Relaxed surfaces of Rh3Sn2Bi (P6/mmm)

Miller indices refer to the conventional cell with roughly a = 5.6 Å, c = 4.3 Å. A slab's termination, or an adsorbate's site, needn't be the most stable one. Unless it was free, the lattice is the bulk crystal's, which may come from another functional.

A (0001) slab (4 Bi, 12 Rh and 8 Sn atoms), relaxed in r2SCAN with the first 12 atoms held:
24
Lattice="5.6688 0 0 -2.8344 4.9093 0 0 0 29.4858" pbc="T T F"
Bi 0 0 11.523
Rh 2.834 0 11.523
Rh -1.417 2.455 11.523
Rh 1.417 2.455 11.523
Sn 2.834 1.636 13.67
Sn 0 3.273 13.67
Bi 0 0 15.816
Rh 2.834 0 15.816
Rh -1.417 2.455 15.816
Rh 1.417 2.455 15.816
Sn 2.834 1.636 17.963
Sn 0 3.273 17.963
Bi 0 0 6.808
Rh 2.834 0 7.336
Rh -1.417 2.455 7.336
Rh 1.417 2.455 7.336
Sn 2.834 1.636 9.342
Sn 0 3.273 9.342
Bi 0 0 19.493
Rh 2.834 0 20.091
Rh -1.417 2.455 20.091
Rh 1.417 2.455 20.091
Sn 2.834 1.636 22.245
Sn 0 3.273 22.245

A (20-21) slab (5 Bi, 15 Rh and 10 Sn atoms), relaxed in r2SCAN with the first 8 atoms held:
30
Lattice="5.6688 0 0 2.8344 9.8906 0 0 0 23.6941" pbc="T T F"
Sn 2.834 8.505 10.071
Sn 5.669 7.693 11.492
Rh 1.417 0.072 11.847
Rh 4.252 0.072 11.847
Bi 2.834 5.017 11.847
Rh 5.669 5.017 11.847
Sn 5.669 2.341 12.202
Sn 2.834 1.529 13.623
Sn 5.669 0.408 7.142
Rh 2.832 7.626 7.671
Rh 1.494 2.505 7.822
Rh 4.173 2.503 7.825
Sn 2.834 4.849 7.765
Bi 5.668 7.833 7.828
Sn 5.669 3.998 9.313
Bi 2.833 0.778 9.445
Rh 5.671 1.279 9.732
Rh 4.241 6.232 9.698
Rh 7.091 6.235 9.695
Rh 1.428 3.802 13.996
Rh 4.247 3.799 13.999
Rh 5.667 8.755 13.962
Bi 2.836 9.256 14.249
Sn 5.669 6.036 14.381
Bi 5.67 2.201 15.866
Sn 2.835 5.185 15.929
Rh 4.175 7.529 15.872
Rh 7.165 7.531 15.869
Rh 2.836 2.408 16.023
Sn 5.668 9.626 16.552

A (30-31) slab (14 Bi, 42 Rh and 28 Sn atoms), relaxed in r2SCAN with the first 32 atoms held:
84
Lattice="5.6688 0 0 0 27.5664 0 0 0 25.1639" pbc="T T F"
Sn 0 0.84 11.053
Rh 1.417 3.137 11.053
Rh 4.252 3.137 11.053
Sn 2.834 5.434 11.053
Sn 2.834 14.623 11.053
Rh 1.417 16.92 11.053
Rh 4.252 16.92 11.053
Sn 0 19.218 11.053
Bi 0 12.035 11.817
Rh 2.834 12.035 11.817
Rh 0 25.818 11.817
Bi 2.834 25.818 11.817
Sn 0 4.852 12.582
Rh 1.417 7.149 12.582
Rh 4.252 7.149 12.582
Sn 2.834 9.446 12.582
Sn 2.834 18.635 12.582
Rh 1.417 20.932 12.582
Rh 4.252 20.932 12.582
Sn 0 23.229 12.582
Rh 0 2.263 13.346
Bi 2.834 2.263 13.346
Bi 0 16.046 13.346
Rh 2.834 16.046 13.346
Sn 0 8.863 14.111
Rh 1.417 11.16 14.111
Rh 4.252 11.16 14.111
Sn 2.834 13.457 14.111
Sn 2.834 22.646 14.111
Rh 1.417 24.943 14.111
Rh 4.252 24.943 14.111
Sn 0 27.241 14.111
Rh 2.834 27.553 7.343
Bi 0 0.405 7.423
Sn 2.834 6.632 7.947
Sn 0 20.502 7.889
Sn 2.834 24.975 7.88
Sn 0 11.137 8.108
Rh 1.378 8.87 8.241
Rh 4.291 8.87 8.241
Rh 1.486 22.686 8.226
Rh 4.183 22.686 8.226
Bi 0 3.573 8.603
Rh 2.834 4.145 8.817
Rh 0 17.945 8.829
Bi 2.834 18.185 8.935
Sn 2.834 10.674 9.435
Sn 2.834 1.479 9.459
Sn 0 15.234 9.456
Sn 0 24.413 9.473
Rh 1.417 26.697 9.535
Rh 4.252 26.697 9.535
Rh 1.37 12.904 9.616
Rh 4.299 12.904 9.616
Bi 0 7.571 10.144
Bi 2.834 21.238 10.094
Rh 2.834 8.055 10.347
Rh 0 21.793 10.312
Rh 0 6.242 14.817
Rh 2.834 20.071 14.852
Bi 2.834 6.726 15.02
Bi 0 20.626 15.07
Rh 1.465 1.393 15.548
Rh 4.204 1.393 15.548
Rh 1.417 15.167 15.629
Rh 4.252 15.167 15.629
Sn 0 3.624 15.729
Sn 0 12.818 15.705
Sn 2.834 17.451 15.691
Sn 2.834 26.63 15.707
Bi 0 23.678 16.229
Rh 0 10.152 16.346
Rh 2.834 23.918 16.335
Bi 2.834 10.725 16.561
Rh 1.457 5.428 16.923
Rh 4.212 5.428 16.923
Rh 1.349 19.178 16.937
Rh 4.32 19.178 16.937
Sn 2.834 3.16 17.055
Sn 0 7.665 17.217
Sn 0 16.889 17.284
Sn 2.834 21.362 17.275
Bi 2.834 13.892 17.741
Rh 0 14.311 17.821

A (10-11) slab (5 Bi, 15 Rh and 10 Sn atoms), relaxed in r2SCAN with the first 13 atoms held:
30
Lattice="5.6688 0 0 2.8344 6.5217 0 0 0 29.5414" pbc="T T F"
Sn 5.669 1.775 11.539
Rh 4.252 3.804 12.616
Rh 7.086 3.804 12.616
Sn 2.834 5.833 13.693
Bi 2.834 1.956 14.232
Rh 5.669 1.956 14.232
Sn 5.669 4.601 14.771
Rh 1.417 0.109 15.848
Rh 4.252 0.109 15.848
Sn 5.669 2.138 16.925
Bi 2.834 4.783 17.464
Rh 5.669 4.783 17.464
Sn 2.834 0.906 18.002
Sn 2.834 0.553 7.099
Rh 2.834 3.052 7.989
Bi 5.669 3.182 8.112
Sn 2.834 5.654 8.127
Rh 1.411 1.03 9.373
Rh 4.258 1.03 9.373
Sn 2.834 2.96 10.547
Bi 5.669 5.324 10.503
Rh 2.834 5.652 10.958
Rh 1.406 2.908 19.088
Rh 4.263 2.908 19.088
Sn 5.669 4.987 20.09
Rh 2.834 1.136 20.666
Bi 5.669 1.393 21.122
Sn 2.834 3.776 21.278
Rh 4.268 5.816 22.036
Rh 7.07 5.816 22.036
